Relaxed point defects in BeSiAs2 (Pna21)

Each is one defect in a periodic cell, named by the atoms that it adds and removes. Nearby atoms may have rearranged, and its site needn't be the most stable one. Unless it was free, the lattice is the bulk crystal's, which may come from another functional.

One interstitial H atom (As32Be16HSi16, charge +1), loosely relaxed in r2SCAN:
65
Lattice="0 7.5105 -6.2074 0 7.5105 6.2074 12.9911 0 0" pbc="T T T"
Si 8.662 7.513 -6.202
As 5.389 5.566 -3.939
As 11.894 5.73 -3.934
As 2.129 7.58 -3.939
As 8.733 7.549 -3.829
As 11.948 9.336 -3.831
As 5.398 9.461 -3.841
Be 4.324 3.767 -3.099
Si 10.857 3.784 -3.099
Si 1.107 5.626 -3.099
Si 7.592 5.632 -3.099
Si 4.329 7.494 -3.089
Be 10.838 7.53 -3.087
Be 1.09 9.42 -3.095
Be 7.4 9.089 -3.038
H 8.257 10.449 -2.957
As 1.12 1.808 -0.833
As 7.598 1.93 -0.832
As 4.366 3.822 -0.832
As 10.873 7.459 -0.829
As 1.118 9.319 -0.834
As 7.589 9.441 -0.811
As 4.368 11.334 -0.829
As 10.793 3.833 -0.72
As 7.556 5.556 -0.718
As 1.064 5.709 -0.726
As 4.281 7.432 -0.718
As 10.796 11.345 -0.717
As 7.553 13.077 -0.717
As 1.064 13.22 -0.724
Be 8.665 3.714 -0.058
Be 2.175 0.006 0.006
Si 5.386 1.861 -0.009
Si 11.907 1.899 0
Si 2.151 3.756 0.011
Be 11.934 5.626 -0.002
Be 5.427 5.651 0.002
Be 2.174 7.517 0.005
Si 8.663 7.507 0.01
Si 5.371 9.371 0.012
Si 11.91 9.41 0.011
Si 2.152 11.265 0.013
Be 8.679 11.265 -0.018
Be 11.931 13.136 0.011
Be 5.423 13.165 0.006
As 8.77 3.932 2.217
As 5.389 5.576 2.266
As 11.942 5.768 2.261
As 2.151 7.6 2.27
As 8.643 11.214 2.259
As 2.223 3.7 2.384
As 8.733 7.638 2.383
As 11.951 9.34 2.386
As 5.451 9.474 2.385
As 2.219 11.208 2.383
Be 4.329 3.776 3.119
Si 10.98 3.826 3.134
Si 1.143 5.648 3.111
Si 7.566 5.77 3.135
Si 4.353 7.525 3.116
Be 10.84 7.536 3.12
Be 1.087 9.425 3.113
Be 7.575 9.408 3.102
As 10.874 7.452 5.38
As 4.284 7.436 5.486

One interstitial H atom (As32Be16HSi16, charge -1), loosely relaxed in r2SCAN:
65
Lattice="0 7.5105 -6.2074 0 7.5105 6.2074 12.9911 0 0" pbc="T T T"
As 5.415 5.582 -3.951
As 2.156 7.557 -3.955
As 11.902 5.692 -3.94
As 8.736 7.564 -3.832
As 11.959 9.306 -3.835
As 5.529 9.463 -3.738
Si 10.859 3.75 -3.089
Si 1.118 5.61 -3.089
Si 7.619 5.643 -3.094
Si 4.374 7.523 -3.079
Be 10.838 7.494 -3.105
Be 1.1 9.391 -3.116
Be 7.637 9.352 -3.068
Be 4.353 11.247 -3.068
Si 10.864 11.261 -3.098
As 4.386 3.892 -0.899
As 1.127 1.77 -0.843
As 7.428 1.918 -0.769
As 10.866 7.43 -0.832
As 1.13 9.288 -0.842
As 7.621 9.447 -0.811
As 4.379 11.319 -0.812
As 10.767 3.792 -0.717
As 7.577 5.542 -0.718
As 1.049 5.657 -0.714
As 4.288 7.426 -0.709
As 10.784 11.306 -0.72
As 7.585 13.059 -0.715
As 1.025 13.171 -0.734
Si 8.606 0.057 -0.01
Si 11.911 1.872 -0.009
Si 2.214 3.704 0.002
Be 8.634 3.667 -0.019
Be 11.914 5.591 -0.005
Be 5.453 5.656 -0.002
Be 2.169 7.471 0.004
Si 8.655 7.5 0.025
Si 5.404 9.359 0.013
Si 11.913 9.38 -0.003
Si 2.157 11.243 0.007
Be 8.68 11.248 0.026
Be 11.898 13.108 0.001
Be 5.458 13.152 -0.004
Be 2.172 14.96 -0.027
Si 4.953 1.882 0.178
H 3.504 1.945 0.745
As 8.653 3.677 2.272
As 5.414 5.53 2.26
As 11.895 5.697 2.262
As 2.152 7.55 2.268
As 8.639 11.183 2.293
As 2.245 3.668 2.375
As 8.718 7.569 2.401
As 11.953 9.307 2.373
As 5.457 9.447 2.383
As 2.224 11.184 2.378
Si 1.111 5.592 3.099
Si 7.615 5.627 3.118
Si 4.374 7.477 3.1
Be 10.834 7.499 3.113
Be 1.092 9.388 3.104
Be 4.347 11.283 3.065
Be 7.574 9.356 3.178
As 4.266 7.35 5.44
As 10.849 7.441 5.379

One interstitial H atom (As32Be16HSi16, atomic moments summing to 0.5 μB), loosely relaxed in r2SCAN:
65
Lattice="0 7.5105 -6.2074 0 7.5105 6.2074 12.9911 0 0" pbc="T T T"
As 5.364 5.564 -3.963
As 11.854 5.727 -3.967
As 2.086 7.57 -3.96
As 8.7 7.567 -3.849
As 11.934 9.324 -3.848
As 5.363 9.435 -3.847
H 8.012 10.344 -3.373
Be 4.297 3.773 -3.113
Si 1.059 5.627 -3.122
Si 7.579 5.649 -3.146
Si 4.293 7.491 -3.119
Be 10.802 7.529 -3.105
Be 1.069 9.413 -3.122
Be 7.34 9.065 -3.005
As 1.097 1.809 -0.855
As 1.103 9.318 -0.857
As 7.588 1.961 -0.84
As 4.351 3.819 -0.846
As 10.793 3.841 -0.775
As 7.529 5.58 -0.773
As 10.838 7.454 -0.842
As 7.568 9.435 -0.833
As 4.354 11.323 -0.846
As 1.043 5.708 -0.745
As 4.267 7.435 -0.742
As 10.771 11.34 -0.744
As 7.536 13.082 -0.745
As 1.045 13.224 -0.747
Be 8.678 3.784 -0.12
Si 8.629 0.016 -0.007
Si 5.381 1.859 -0.013
Si 11.88 1.902 -0.02
Si 2.136 3.754 -0.008
Be 11.908 5.628 -0.016
Be 5.411 5.652 -0.016
Be 2.163 7.515 -0.016
Si 8.626 7.515 0.019
Si 5.372 9.365 0.008
Si 11.887 9.405 -0.018
Si 2.133 11.269 -0.011
Be 8.651 11.257 -0.049
Be 11.908 13.137 -0.02
Be 5.403 13.16 -0.015
As 8.861 4.082 2.069
As 11.913 5.746 2.248
As 8.613 11.211 2.23
As 5.393 5.57 2.251
As 2.138 7.595 2.251
As 2.206 3.699 2.365
As 8.693 7.664 2.39
As 11.934 9.324 2.352
As 5.416 9.479 2.377
As 2.188 11.212 2.365
Be 4.317 3.77 3.096
Si 10.921 3.809 3.097
Si 1.123 5.652 3.085
Si 7.587 5.75 3.101
Si 4.342 7.514 3.095
Be 10.808 7.525 3.094
Be 1.065 9.42 3.088
Be 7.54 9.427 3.093
Si 10.833 11.28 3.063
As 10.844 7.456 5.358
As 4.272 7.438 5.467
Be 2.157 7.518 6.192
